Relaxed point defects in HfO2 (P21/c)

Each is one defect in a periodic cell, named by the atoms that it adds and removes. Nearby atoms may have rearranged, and its site needn't be the most stable one. Unless it was free, the lattice is the bulk crystal's, which may come from another functional.

One interstitial Ag atom (AgHf24O48, charge -1), loosely relaxed in r2SCAN:
73
Lattice="5.9795 -5.1809 -5.2321 5.9795 5.1809 -5.2321 3.3849 0 10.4436" pbc="T T T"
O 8.431 0.851 -7.013
Hf 10.188 -0.211 -6.762
Hf 7.335 -2.866 -6.334
Hf 7.296 2.417 -6.349
O 9.006 -1.748 -6.012
O 10.802 1.235 -5.306
O 11.39 -1.259 -5.165
O 6.169 -1.119 -5.142
O 6.195 3.983 -5.146
O 7.992 1.839 -4.435
Hf 9.91 -2.482 -4.28
Hf 9.77 2.828 -4.117
Hf 6.85 0.371 -3.756
Hf 11.978 0.219 -3.714
O 8.793 -0.581 -3.578
Ag 7.509 -2.271 -3.367
O 5.311 1.398 -2.787
O 5.134 -3.89 -2.667
O 10.442 1.371 -2.71
O 10.92 -1.356 -2.551
O 5.773 3.864 -2.529
O 5.63 -1.245 -2.413
O 2.549 1.034 -2.084
O 7.626 0.873 -1.847
O 12.731 0.869 -1.83
O 7.542 -4.472 -1.665
Hf 9.358 -0.188 -1.569
Hf 14.461 -0.19 -1.565
Hf 4.095 -0.149 -1.499
Hf 6.49 2.408 -1.154
Hf 6.373 -2.833 -1.06
O 3.026 -1.7 -0.802
O 8.134 -1.693 -0.839
O 8.218 3.395 -0.811
O 5.011 1.27 -0.188
O 9.993 1.247 -0.131
O 10.472 -1.257 0.075
O 5.326 -1.265 0.155
O 2.498 1.073 0.322
O 7.16 -3.432 0.816
O 7.205 1.727 0.8
O 12.303 1.708 0.796
Hf 8.907 -2.373 1.049
Hf 8.903 2.806 1.075
Hf 6.049 0.193 1.498
Hf 11.113 0.21 1.511
Hf 0.963 0.286 1.541
O 7.749 -0.874 1.786
O 12.792 -0.899 1.807
O 7.728 4.324 1.768
O 2.591 -0.951 1.905
O 9.529 -3.862 2.438
O 4.458 1.296 2.447
O 9.547 1.337 2.467
O 10.04 -1.354 2.701
O 4.962 -1.33 2.733
O 10.045 3.867 2.692
O 6.766 0.871 3.379
Hf 3.355 -0.241 3.702
Hf 8.481 -0.209 3.679
Hf 5.597 -2.799 4.14
Hf 5.592 2.376 4.082
O 7.301 -1.717 4.412
O 7.28 3.499 4.37
O 9.131 -3.882 5.066
O 4.002 1.277 5.059
O 9.108 1.335 5.05
O 4.497 -1.261 5.312
O 6.351 1.714 5.905
Hf 8.048 -2.37 6.335
Hf 8.035 2.862 6.266
Hf 5.148 0.247 6.651
O 6.804 -0.885 7.015

One interstitial Ag atom (AgHf24O48, charge -3), loosely relaxed in r2SCAN:
73
Lattice="5.9795 -5.1809 -5.2321 5.9795 5.1809 -5.2321 3.3849 0 10.4436" pbc="T T T"
O 8.369 0.766 -6.97
Hf 10.199 -0.205 -6.738
Hf 7.272 2.365 -6.306
Hf 7.429 -2.895 -6.217
O 9.117 -1.774 -5.986
O 10.779 1.256 -5.269
O 6.198 -1.184 -5.157
O 11.495 -1.159 -5.206
O 6.112 3.86 -5.125
O 7.956 1.797 -4.368
Hf 10.094 -2.341 -4.186
Hf 9.739 2.793 -4.113
Hf 4.7 -2.355 -4.036
Hf 6.84 0.223 -3.68
Hf 12.017 0.299 -3.718
O 8.771 -0.623 -3.503
Ag 7.661 -2.571 -3.432
O 5.355 1.401 -2.772
O 10.438 1.38 -2.685
O 5.018 -3.865 -2.625
O 10.977 -1.295 -2.542
O 5.762 3.863 -2.54
O 5.508 -1.147 -2.349
O 2.73 1.398 -2.339
O 7.615 0.837 -1.781
O 12.747 0.927 -1.831
O 7.469 -4.454 -1.683
Hf 9.349 -0.19 -1.542
Hf 14.471 -0.186 -1.523
Hf 3.848 -0.083 -1.464
Hf 6.457 2.381 -1.173
Hf 6.282 -2.746 -1.132
O 8.148 -1.722 -0.874
O 8.201 3.385 -0.85
O 3.067 -1.87 -0.826
O 2.053 0.451 -0.306
O 4.908 1.295 -0.162
O 9.974 1.257 -0.116
O 10.469 -1.255 0.076
O 5.293 -1.258 0.201
O 7.161 -3.397 0.792
O 7.165 1.742 0.774
O 12.262 1.73 0.836
Hf 8.902 -2.376 1.046
Hf 8.885 2.817 1.079
Hf 0.886 0.198 1.47
Hf 6.025 0.182 1.489
Hf 11.111 0.203 1.532
O 7.734 -0.882 1.766
O 12.785 -0.914 1.797
O 7.732 4.34 1.773
O 2.608 -0.886 1.853
O 4.487 1.337 2.45
O 9.533 -3.896 2.453
O 9.529 1.338 2.466
O 10.014 -1.38 2.693
O 10.029 3.849 2.73
O 4.935 -1.308 2.768
O 6.803 0.89 3.309
Hf 3.275 -0.202 3.681
Hf 8.491 -0.244 3.685
Hf 5.608 2.358 4.048
Hf 5.586 -2.773 4.181
O 7.241 3.518 4.371
O 7.257 -1.657 4.471
O 3.978 1.299 5.047
O 8.978 -3.901 5.121
O 9.089 1.253 5.067
O 4.44 -1.235 5.333
O 6.385 1.599 5.743
Hf 7.979 2.782 6.296
Hf 5.117 0.289 6.654
O 6.695 -0.881 7.089

One interstitial Ag atom (AgHf24O48, charge -2, atomic moments summing to 0.7 μB), loosely relaxed in r2SCAN:
73
Lattice="5.9795 -5.1809 -5.2321 5.9795 5.1809 -5.2321 3.3849 0 10.4436" pbc="T T T"
O 8.417 0.768 -7.058
Hf 10.167 -0.203 -6.735
Hf 7.315 2.342 -6.364
Hf 7.296 -2.832 -6.284
O 9.028 -1.74 -6.027
O 10.872 1.257 -5.355
O 6.208 -1.233 -5.182
O 11.343 -1.205 -5.099
O 6.171 3.833 -5.122
O 8.073 1.658 -4.56
O 7.846 -3.152 -4.263
Hf 9.794 -2.241 -4.124
Hf 6.885 0.228 -3.783
Hf 11.993 0.264 -3.707
O 8.663 -0.746 -3.457
O 8.201 3.683 -2.99
O 5.357 1.309 -2.825
O 5.252 -3.862 -2.715
O 10.449 1.388 -2.743
O 5.86 -1.364 -2.594
O 10.925 -1.257 -2.491
O 5.658 3.833 -2.467
O 7.638 -4.35 -1.857
O 2.584 0.927 -1.891
O 7.649 0.891 -1.86
O 12.752 0.903 -1.818
Hf 4.295 -0.254 -1.616
Hf 9.347 -0.181 -1.541
Hf 14.451 -0.22 -1.522
Hf 6.567 2.43 -1.152
Hf 6.456 -2.819 -1.134
O 3.155 -1.924 -1.041
O 8.218 -1.749 -0.877
O 8.123 3.603 -0.584
O 5.059 1.336 -0.255
O 9.981 1.266 -0.138
O 5.54 -1.315 0.001
O 10.479 -1.26 0.096
Ag 3.137 0.313 0.662
O 7.234 -3.495 0.753
O 7.245 1.701 0.782
O 12.283 1.728 0.801
Hf 3.736 -2.291 1.014
Hf 8.914 -2.389 1.051
Hf 8.897 2.828 1.128
Hf 5.967 0.212 1.451
Hf 11.125 0.2 1.49
Hf 0.79 0.097 1.597
O 7.721 -0.895 1.756
O 12.819 -0.878 1.764
O 7.704 4.297 1.882
O 9.559 -3.869 2.489
O 9.559 1.322 2.473
O 4.499 1.477 2.522
O 10.033 -1.376 2.696
O 4.945 -1.305 2.72
O 10.062 3.861 2.721
O 6.756 0.868 3.373
Hf 8.452 -0.231 3.644
Hf 3.337 -0.275 3.656
Hf 5.568 -2.791 4.122
Hf 5.576 2.374 4.113
O 7.296 -1.732 4.387
O 7.271 3.469 4.407
O 9.093 1.236 5.046
O 9.045 -3.933 5.112
O 4.009 1.233 5.1
O 4.522 -1.279 5.337
O 6.313 1.705 5.978
Hf 8.061 -2.394 6.276
Hf 8.012 2.779 6.289
Hf 5.152 0.216 6.726
O 6.894 -0.85 6.952

One interstitial Ag atom (AgHf24O48, atomic moments summing to 0.8 μB), relaxed in r2SCAN:
73
Lattice="5.9795 -5.1809 -5.2321 5.9795 5.1809 -5.2321 3.3849 0 10.4436" pbc="T T T"
O 8.438 0.859 -7.026
Hf 10.184 -0.204 -6.774
Hf 7.322 -2.84 -6.386
Hf 7.298 2.409 -6.354
O 9.037 -1.749 -6.062
O 10.791 1.234 -5.3
O 11.416 -1.249 -5.181
O 6.24 -1.205 -5.14
O 6.198 3.958 -5.14
O 7.999 1.822 -4.434
Hf 9.954 -2.415 -4.291
Hf 9.754 2.833 -4.124
Hf 6.869 0.328 -3.77
Hf 11.987 0.225 -3.704
O 8.798 -0.647 -3.599
Ag 7.551 -2.341 -3.23
O 5.317 1.369 -2.79
O 5.152 -3.893 -2.688
O 10.434 1.369 -2.714
O 5.645 -1.274 -2.458
O 10.937 -1.342 -2.549
O 5.779 3.848 -2.538
O 2.524 0.935 -1.968
O 7.631 0.849 -1.865
O 12.734 0.873 -1.825
O 7.549 -4.422 -1.712
Hf 9.374 -0.187 -1.561
Hf 14.455 -0.199 -1.561
Hf 4.161 -0.19 -1.546
Hf 6.496 2.38 -1.161
Hf 6.347 -2.819 -1.002
O 3.028 -1.69 -0.805
O 8.136 -1.688 -0.826
O 8.209 3.408 -0.839
O 4.961 1.265 -0.193
O 9.99 1.252 -0.141
O 5.329 -1.256 0.14
O 10.478 -1.251 0.066
O 2.334 1.403 0.528
O 7.168 -3.437 0.823
O 7.192 1.727 0.778
O 12.297 1.718 0.783
Hf 8.912 -2.365 1.043
Hf 8.899 2.809 1.065
Hf 6.041 0.202 1.506
Hf 11.117 0.22 1.499
Hf 0.876 0.215 1.552
O 2.587 -0.897 1.849
O 7.743 -0.871 1.787
O 12.811 -0.882 1.784
O 7.733 4.326 1.773
O 9.542 -3.845 2.448
O 4.461 1.328 2.442
O 9.545 1.341 2.459
O 4.941 -1.321 2.722
O 10.046 -1.341 2.685
O 10.041 3.866 2.694
O 6.766 0.868 3.387
Hf 3.348 -0.22 3.688
Hf 8.483 -0.215 3.673
Hf 5.588 -2.79 4.13
Hf 5.589 2.374 4.09
O 7.315 -1.72 4.404
O 7.292 3.477 4.373
O 9.153 -3.889 5.082
O 3.998 1.274 5.061
O 9.118 1.29 5.057
O 4.492 -1.257 5.312
O 6.324 1.722 5.953
Hf 8.034 -2.378 6.312
Hf 8.02 2.834 6.267
Hf 5.141 0.226 6.676
O 6.819 -0.878 6.99

One interstitial Ag atom (AgHf48O96, charge +2, atomic moments summing to 0.9 μB), relaxed in r2SCAN:
145
Lattice="-4.2497 10.3618 -5.2184 -4.2497 -10.3618 -5.2184 -6.8444 0 10.4574" pbc="T T T"
Hf -7.663 0.121 -8.915
Ag -6.374 2.591 -7.828
O -8.696 -1.345 -7.723
O -6.864 -4.323 -7.022
O -6.939 0.798 -6.925
Hf -10.297 -0.244 -6.744
Hf -8.035 -2.818 -6.296
Hf -8.301 2.375 -6.109
O -6.312 -1.733 -6.025
O -6.423 3.537 -5.975
O -4.522 1.274 -5.37
O -4.454 -9.115 -5.303
O -4.491 -3.932 -5.329
O -9.718 1.208 -5.264
O -4.482 6.452 -5.335
O -9.115 -1.267 -5.109
O -7.294 -3.464 -4.411
O -7.348 1.731 -4.378
O -7.292 6.885 -4.418
Hf -5.591 -7.556 -4.111
Hf -10.685 -2.376 -4.126
Hf -5.584 -2.375 -4.128
Hf -5.572 2.796 -4.113
Hf -5.598 7.971 -4.133
Hf -8.479 -4.963 -3.691
Hf -3.385 -4.92 -3.711
Hf -8.478 0.172 -3.661
Hf -3.35 0.221 -3.697
Hf -8.466 5.398 -3.67
Hf -3.345 5.395 -3.692
O -6.755 -6.045 -3.405
O -11.866 -0.863 -3.403
O -6.746 -0.878 -3.411
O -6.755 4.301 -3.415
O -4.944 -9.037 -2.678
O -10.042 -3.843 -2.714
O -4.926 -3.846 -2.72
O -10.028 1.333 -2.705
O -4.924 1.33 -2.733
O -4.921 6.507 -2.728
O -9.554 -1.336 -2.486
O -4.43 -1.34 -2.495
O -9.565 3.848 -2.493
O -4.434 3.837 -2.504
O -4.468 -6.521 -2.446
O -7.742 -4.309 -1.794
O -2.592 -4.311 -1.825
O -7.704 0.839 -1.798
O -12.838 0.88 -1.783
O -2.61 0.876 -1.807
O -7.727 6.044 -1.795
Hf -6.05 -5.385 -1.512
Hf -11.127 -0.217 -1.528
Hf -5.984 -0.235 -1.515
Hf -5.992 4.971 -1.525
Hf -8.905 -2.801 -1.067
Hf -3.786 -2.813 -1.084
Hf -8.821 2.372 -1.139
Hf -3.782 2.375 -1.076
Hf -8.907 7.557 -1.072
O -7.185 -6.923 -0.786
O -12.301 -1.705 -0.78
O -7.179 -1.726 -0.798
O -2.069 -1.725 -0.805
O -7.134 3.443 -0.822
O -2.051 3.451 -0.789
O -7.188 8.624 -0.798
O -10.409 1.273 -0.151
O -10.478 -3.913 -0.099
O -5.351 -3.94 -0.107
O -5.345 1.248 -0.112
O -10.478 6.447 -0.089
O -5.356 6.436 -0.112
O -9.998 -6.429 0.132
O -4.865 -1.268 0.119
O -9.993 -1.241 0.127
O -4.856 3.927 0.12
O -9.875 3.973 0.066
O -4.934 -6.454 0.172
O -8.209 -8.624 0.843
O -13.274 -3.455 0.825
O -8.164 -3.455 0.818
O -13.17 1.644 0.777
O -8.158 1.742 0.806
O -3.039 1.713 0.815
O -8.155 6.918 0.818
Hf -11.292 2.806 0.911
Hf -11.557 -2.368 1.104
Hf -6.438 -2.38 1.087
Hf -6.428 2.809 1.095
Hf -6.523 -7.553 1.16
Hf -9.359 -4.946 1.535
Hf -9.293 0.204 1.532
Hf -4.231 0.214 1.53
Hf -9.296 5.425 1.546
O -12.654 4.383 1.727
O -7.639 -6.02 1.818
O -12.751 -0.869 1.846
O -7.601 -0.872 1.814
O -2.511 -0.881 1.809
O -7.598 4.322 1.808
O -10.914 -3.841 2.515
O -5.789 -3.845 2.506
O -10.876 1.34 2.466
O -5.794 1.335 2.5
O -10.897 6.526 2.525
O -10.417 -1.335 2.74
O -5.301 -1.338 2.734
O -5.3 3.846 2.738
O -10.4 3.856 2.698
O -10.422 9.035 2.748
O -10.419 -6.511 2.753
O -8.597 -4.303 3.432
O -8.588 0.864 3.425
O -3.496 0.859 3.431
O -8.583 6.062 3.43
Hf -11.994 -5.402 3.717
Hf -6.865 -5.353 3.681
Hf -11.958 -0.261 3.731
Hf -6.864 -0.218 3.711
Hf -6.863 4.967 3.709
Hf -11.93 5.06 3.717
Hf -9.771 -7.977 4.133
Hf -9.759 -2.806 4.148
Hf -9.752 2.375 4.131
Hf -4.665 2.372 4.144
Hf -9.745 7.572 4.153
O -7.995 -6.912 4.398
O -8.05 -1.717 4.431
O -8.055 3.468 4.424
O -6.237 1.254 5.119
O -10.852 -1.249 5.349
O -10.889 3.934 5.323
O -10.821 -6.455 5.391
O -5.737 -1.255 5.35
O -10.862 9.091 5.355
O -9.031 -3.448 6.045
O -9.043 1.73 6.028
Hf -7.308 -2.363 6.316
Hf -7.311 2.806 6.315
Hf -5.102 0.21 6.764
O -8.479 -0.858 7.042
O -8.483 4.305 7.045
O -6.66 1.344 7.743
Hf -7.749 -0.214 8.931

One interstitial Ni atom (Hf24NiO48, charge +4, atomic moments summing to 1.8 μB), loosely relaxed in r2SCAN:
73
Lattice="5.9795 -5.1809 -5.2321 5.9795 5.1809 -5.2321 3.3849 0 10.4436" pbc="T T T"
O 8.472 0.903 -7.035
Hf 10.132 -0.221 -6.71
Hf 7.245 -2.723 -6.336
Hf 7.264 2.358 -6.348
O 8.991 -1.738 -6.011
O 10.852 1.248 -5.312
O 6.239 -1.249 -5.16
O 11.335 -1.283 -5.11
O 6.288 3.983 -5.12
O 8.101 1.737 -4.461
O 8.067 -3.592 -4.45
Hf 9.828 -2.359 -4.124
Hf 9.847 2.722 -4.136
Hf 6.96 0.22 -3.762
Hf 12.003 0.184 -3.698
Hf 6.626 -4.96 -3.539
O 8.621 -0.904 -3.437
O 5.359 1.331 -2.767
O 5.21 -3.803 -2.662
O 10.437 1.31 -2.722
O 5.902 -1.379 -2.578
O 10.933 -1.344 -2.501
O 5.753 3.849 -2.474
O 7.589 -4.337 -1.802
O 7.618 0.845 -1.821
O 12.759 0.883 -1.82
Hf 4.485 -0.223 -1.701
O 2.55 0.807 -1.679
Hf 9.35 -0.225 -1.523
Hf 14.472 -0.197 -1.547
Hf 6.468 -2.805 -1.051
Hf 6.478 2.382 -1.092
O 8.182 3.452 -0.883
O 8.186 -1.739 -0.801
O 3.045 -1.589 -0.791
O 4.823 1.197 -0.12
O 9.981 1.257 -0.128
Ni 2.565 -0.001 -0.005
O 5.394 -1.284 0.065
O 10.495 -1.258 0.1
O 7.215 -3.482 0.821
O 7.166 1.723 0.789
O 12.291 1.738 0.772
Hf 8.94 -2.378 1.079
Hf 8.918 2.793 1.056
Hf 6.004 0.196 1.519
Hf 11.127 0.224 1.495
O 2.582 -0.807 1.67
O 7.718 -0.884 1.791
O 12.859 -0.847 1.793
O 7.751 4.305 1.795
O 9.623 -3.843 2.512
O 4.432 1.328 2.498
O 9.543 1.344 2.473
O 4.874 -1.339 2.692
O 10.039 -1.311 2.694
O 10.065 3.852 2.706
O 6.746 0.875 3.408
Hf 3.381 -0.169 3.703
Hf 8.473 -0.185 3.67
Hf 5.557 -2.804 4.125
Hf 5.579 2.387 4.148
O 7.282 -1.7 4.383
O 7.331 3.457 4.414
O 9.102 -3.897 5.139
O 4.019 1.247 5.11
O 9.142 1.281 5.081
O 4.498 -1.248 5.326
O 6.315 1.727 6.086
Hf 8.029 -2.376 6.254
Hf 8.018 2.797 6.295
Hf 5.136 0.168 6.733
O 6.908 -0.845 7.006

One interstitial Ni atom (Hf24NiO48, charge +3, atomic moments summing to 1 μB), relaxed in r2SCAN:
73
Lattice="5.9795 -5.1809 -5.2321 5.9795 5.1809 -5.2321 3.3849 0 10.4436" pbc="T T T"
O 8.449 0.895 -7.016
Hf 10.117 -0.229 -6.715
Hf 7.24 2.359 -6.336
O 8.984 -1.765 -6.029
O 10.841 1.253 -5.328
O 6.224 -1.26 -5.15
O 11.324 -1.266 -5.118
O 6.191 3.941 -5.097
O 8.05 -3.589 -4.445
O 8.08 1.759 -4.449
Hf 9.852 2.706 -4.152
Hf 9.824 -2.366 -4.141
Hf 6.948 0.223 -3.763
Hf 12.017 0.188 -3.703
Hf 6.587 -4.966 -3.576
O 8.615 -0.901 -3.462
O 5.344 1.325 -2.772
O 5.191 -3.809 -2.67
O 10.431 1.303 -2.737
O 5.894 -1.379 -2.576
O 10.917 -1.354 -2.511
O 5.741 3.849 -2.473
O 7.576 -4.349 -1.843
O 7.61 0.838 -1.837
O 12.74 0.87 -1.82
Hf 4.498 -0.222 -1.67
O 2.528 0.797 -1.614
Hf 9.34 -0.231 -1.531
Hf 14.429 -0.222 -1.539
Hf 6.478 -2.822 -1.064
Hf 6.484 2.378 -1.097
O 8.186 3.462 -0.887
O 8.184 -1.751 -0.822
O 3.035 -1.599 -0.801
O 4.894 1.233 -0.148
O 9.975 1.253 -0.14
Ni 2.552 -0.004 -0.007
O 5.389 -1.279 0.057
O 10.474 -1.26 0.106
O 7.199 -3.481 0.797
O 7.183 1.735 0.782
O 12.265 1.744 0.787
Hf 8.907 -2.372 1.077
Hf 8.906 2.795 1.058
Hf 6.02 0.216 1.505
Hf 11.109 0.224 1.497
O 2.577 -0.803 1.6
O 7.709 -0.876 1.786
O 12.839 -0.845 1.804
O 7.753 4.307 1.798
O 9.629 -3.844 2.517
O 4.41 1.321 2.475
O 9.533 1.347 2.477
O 4.84 -1.343 2.681
O 10.018 -1.309 2.703
O 10.06 3.853 2.723
O 6.716 0.868 3.401
Hf 3.368 -0.166 3.703
Hf 8.431 -0.195 3.669
Hf 5.562 -2.815 4.121
Hf 10.596 -2.713 4.118
Hf 5.564 2.38 4.141
O 7.27 -1.707 4.401
O 7.286 3.439 4.417
O 9.08 -3.909 5.141
O 3.993 1.236 5.106
O 9.125 1.259 5.084
O 4.497 -1.243 5.325
O 6.283 1.712 6.085
Hf 7.992 -2.366 6.262
Hf 7.986 2.796 6.295
Hf 5.122 0.159 6.728
O 6.893 -0.838 7.041

One interstitial Ni atom (Hf48NiO96, charge +2), relaxed in r2SCAN:
145
Lattice="-4.2497 10.3618 -5.2184 -4.2497 -10.3618 -5.2184 -6.8444 0 10.4574" pbc="T T T"
Hf -7.838 0.204 -8.799
O -8.728 -1.324 -7.683
O -6.859 -4.303 -7.032
O -6.902 0.87 -7.035
Hf -10.317 -0.217 -6.69
Hf -8.033 -2.808 -6.296
Hf -8.049 2.399 -6.28
O -6.307 -1.711 -6.082
O -6.32 3.463 -6.019
O -4.491 1.258 -5.353
O -4.517 -9.098 -5.29
O -4.486 -3.931 -5.343
O -9.604 1.255 -5.317
O -4.493 6.431 -5.335
O -9.123 -1.256 -5.108
O -7.286 -3.45 -4.421
O -7.273 1.731 -4.42
O -7.311 6.89 -4.417
Hf -5.559 -2.377 -4.15
Hf -5.618 -7.532 -4.128
Hf -10.678 -2.4 -4.144
Hf -5.563 2.823 -4.127
Hf -5.625 7.971 -4.124
Hf -8.471 -4.96 -3.693
Hf -3.355 -4.966 -3.691
Hf -8.41 0.216 -3.735
Hf -3.352 0.214 -3.694
Hf -8.476 5.389 -3.682
Hf -3.35 5.401 -3.697
O -6.759 -6.036 -3.406
O -11.824 -0.869 -3.39
O -6.714 -0.861 -3.44
O -6.752 4.309 -3.406
O -5.014 -8.989 -2.675
O -10.037 -3.852 -2.713
O -4.925 -3.847 -2.732
O -9.998 1.323 -2.742
O -4.913 1.34 -2.729
O -4.918 6.526 -2.724
O -4.441 -6.51 -2.493
O -9.463 -1.374 -2.531
O -4.427 -1.338 -2.498
O -9.559 3.835 -2.482
O -4.431 3.858 -2.493
O -7.719 -4.326 -1.8
O -2.608 -4.317 -1.815
O -7.718 0.857 -1.809
O -2.607 0.881 -1.803
O -7.725 6.052 -1.8
O -12.801 0.809 -1.659
Hf -10.889 -0.204 -1.625
Hf -6.007 -5.403 -1.514
Hf -5.993 -0.219 -1.523
Hf -6.002 4.972 -1.524
Hf -8.86 -2.831 -1.078
Hf -3.8 -2.816 -1.093
Hf -8.851 2.39 -1.082
Hf -3.798 2.378 -1.082
Hf -8.914 7.538 -1.079
O -7.192 -6.912 -0.784
O -7.166 -1.727 -0.804
O -2.087 -1.729 -0.806
O -12.329 -1.616 -0.77
O -7.166 3.472 -0.788
O -2.075 3.469 -0.8
O -7.205 8.63 -0.787
O -10.478 -3.908 -0.102
O -5.364 -3.932 -0.113
O -10.411 1.265 -0.132
O -5.361 1.256 -0.112
O -10.476 6.435 -0.097
O -5.355 6.44 -0.112
Ni -12.786 -0.001 0.015
O -9.991 -6.432 0.138
O -4.872 -6.441 0.124
O -9.961 -1.265 0.085
O -4.867 -1.257 0.124
O -9.984 3.93 0.129
O -4.864 3.931 0.125
O -8.152 -3.47 0.812
O -13.257 -3.44 0.815
O -13.242 1.615 0.801
O -8.14 1.728 0.819
O -3.063 1.727 0.817
O -8.157 6.898 0.813
O -8.17 -8.651 0.876
Hf -6.444 -7.555 1.09
Hf -11.499 -2.434 1.101
Hf -6.43 -2.379 1.095
Hf -11.504 2.83 1.098
Hf -6.427 2.816 1.105
Hf -9.316 -4.971 1.541
Hf -9.306 0.221 1.523
Hf -4.235 0.218 1.535
Hf -9.325 5.409 1.54
O -12.77 -0.81 1.69
O -7.618 -6.059 1.826
O -7.621 -0.882 1.815
O -2.509 -0.857 1.821
O -12.745 4.263 1.821
O -7.619 4.316 1.827
O -10.893 -3.856 2.508
O -5.796 -3.859 2.506
O -10.908 1.332 2.486
O -5.8 1.337 2.511
O -10.91 6.513 2.515
O -10.428 -6.507 2.743
O -10.474 -1.338 2.709
O -5.314 -1.341 2.741
O -10.412 3.849 2.736
O -5.303 3.846 2.744
O -10.413 9.029 2.765
O -8.594 -4.316 3.434
O -8.602 0.863 3.42
O -8.577 6.097 3.431
O -3.514 0.86 3.452
Hf -12.005 -5.391 3.71
Hf -6.877 -5.402 3.71
Hf -11.984 -0.173 3.708
Hf -6.875 -0.215 3.707
Hf -11.996 4.952 3.711
Hf -6.872 4.965 3.703
Hf -9.754 2.378 4.148
Hf -9.824 -7.929 4.15
Hf -9.765 -2.803 4.15
Hf -4.668 2.376 4.163
Hf -9.818 7.531 4.153
O -8.065 -6.922 4.436
O -8.052 -1.718 4.432
O -8.045 3.463 4.431
O -6.224 1.245 5.135
O -10.848 -1.246 5.336
O -10.845 3.926 5.349
O -10.844 -6.455 5.354
O -5.736 -1.259 5.365
O -10.909 9.096 5.382
O -9.027 -3.465 6.038
O -9.02 1.717 6.038
Hf -7.318 -2.379 6.321
Hf -7.307 2.802 6.319
Hf -5.087 0.173 6.762
O -8.478 4.315 7.036
O -8.471 -0.865 7.051
O -6.598 1.337 7.761
Hf -7.765 -0.222 8.947

One interstitial Ni atom (Hf48NiO96), relaxed in r2SCAN:
145
Lattice="-4.2497 10.3618 -5.2184 -4.2497 -10.3618 -5.2184 -6.8444 0 10.4574" pbc="T T T"
Hf -7.689 0.214 -8.89
O -8.708 -1.333 -7.706
O -6.855 -4.306 -7.026
O -6.866 0.856 -7.023
Hf -10.274 -0.222 -6.727
Hf -8.04 -2.811 -6.301
Hf -8.034 2.37 -6.294
O -6.326 -1.716 -6.011
O -6.314 3.455 -6.026
O -4.496 -9.109 -5.341
O -4.497 -3.919 -5.339
O -9.604 1.248 -5.322
O -4.496 1.244 -5.317
O -4.494 6.435 -5.329
O -9.121 -1.261 -5.107
O -7.298 -3.466 -4.411
O -7.288 1.716 -4.411
O -7.296 6.897 -4.402
Hf -5.576 -7.55 -4.139
Hf -10.681 -2.387 -4.134
Hf -5.583 -2.377 -4.124
Hf -5.571 2.803 -4.127
Hf -5.584 7.981 -4.13
Hf -8.469 -4.979 -3.691
Hf -3.371 -4.951 -3.692
Hf -8.468 0.208 -3.69
Hf -3.355 0.214 -3.684
Hf -8.468 5.388 -3.686
Hf -3.342 5.405 -3.697
O -6.745 -6.06 -3.415
O -11.867 -0.879 -3.427
O -6.746 -0.867 -3.413
O -6.748 4.306 -3.412
O -4.953 -9.021 -2.708
O -10.035 -3.866 -2.726
O -4.931 -3.849 -2.722
O -10.032 1.321 -2.704
O -4.923 1.334 -2.716
O -4.92 6.513 -2.724
O -4.433 -6.519 -2.49
O -9.537 -1.36 -2.523
O -4.438 -1.339 -2.486
O -9.55 3.834 -2.477
O -4.437 3.844 -2.487
O -7.714 -4.341 -1.806
O -2.623 -4.307 -1.793
O -12.842 0.874 -1.796
O -7.727 0.858 -1.795
O -2.611 0.864 -1.799
O -7.727 6.04 -1.794
Hf -6.005 -5.413 -1.516
Hf -11.122 -0.264 -1.54
Hf -6.005 -0.224 -1.517
Hf -6.008 4.955 -1.522
Hf -8.881 -2.823 -1.094
Hf -3.794 -2.807 -1.075
Hf -8.899 2.359 -1.068
Hf -3.786 2.37 -1.08
Hf -8.904 7.548 -1.076
O -12.241 -1.844 -0.883
O -7.179 -6.915 -0.793
O -7.146 -1.753 -0.817
O -2.074 -1.726 -0.801
O -7.189 3.442 -0.808
O -2.068 3.463 -0.808
O -7.183 8.626 -0.804
O -10.45 -3.951 -0.111
O -5.347 -3.943 -0.109
O -10.515 1.235 -0.081
O -5.357 1.248 -0.108
O -10.472 6.434 -0.102
O -5.352 6.427 -0.119
O -9.982 -6.453 0.134
O -4.869 -6.452 0.128
O -9.854 -1.334 0.079
O -4.866 -1.261 0.129
O -9.976 3.928 0.134
O -4.881 3.914 0.121
O -8.157 -8.65 0.815
O -13.257 -3.474 0.802
O -8.131 -3.498 0.802
Ni -11.971 0.345 0.829
O -8.175 1.703 0.806
O -3.043 1.72 0.81
O -8.155 6.897 0.815
O -13.349 1.822 0.892
Hf -11.511 -2.366 1.047
Hf -6.44 -7.569 1.101
Hf -6.438 -2.388 1.09
Hf -6.452 2.79 1.091
Hf -11.548 2.909 1.136
Hf -9.324 -4.972 1.532
Hf -9.352 0.176 1.549
Hf -4.22 0.213 1.531
Hf -9.323 5.404 1.542
O -7.613 -6.068 1.824
O -7.619 -0.9 1.822
O -2.501 -0.868 1.807
O -7.615 4.298 1.808
O -12.731 4.363 1.834
O -12.828 -0.969 1.855
O -5.784 -3.859 2.504
O -10.883 -3.841 2.497
O -5.794 1.322 2.5
O -10.901 6.523 2.514
O -10.895 1.398 2.559
O -10.413 -6.521 2.744
O -5.301 -1.344 2.736
O -5.304 3.831 2.732
O -10.415 9.027 2.743
O -10.43 -1.331 2.767
O -10.421 3.881 2.752
O -8.585 -4.317 3.428
O -8.593 0.856 3.434
O -3.487 0.859 3.427
O -8.598 6.014 3.425
Hf -11.984 -5.393 3.707
Hf -6.868 -5.4 3.702
Hf -6.876 -0.226 3.705
Hf -11.994 4.981 3.732
Hf -6.867 4.952 3.703
Hf -11.987 -0.226 3.754
Hf -9.77 -7.979 4.141
Hf -4.655 2.367 4.146
Hf -9.76 7.537 4.143
Hf -9.766 -2.816 4.151
Hf -9.762 2.375 4.159
O -8.045 -6.899 4.444
O -8.052 -1.728 4.431
O -8.04 3.449 4.428
O -6.221 1.247 5.116
O -10.852 -6.427 5.349
O -5.739 -1.264 5.348
O -10.858 -1.259 5.364
O -10.851 3.924 5.361
O -10.858 9.101 5.355
O -9.032 -3.457 6.046
O -9.025 1.717 6.046
Hf -7.307 -2.376 6.321
Hf -7.304 2.8 6.321
Hf -5.087 0.213 6.755
O -8.48 -0.873 7.043
O -8.475 4.308 7.042
O -6.656 1.333 7.73
Hf -7.738 -0.227 8.933
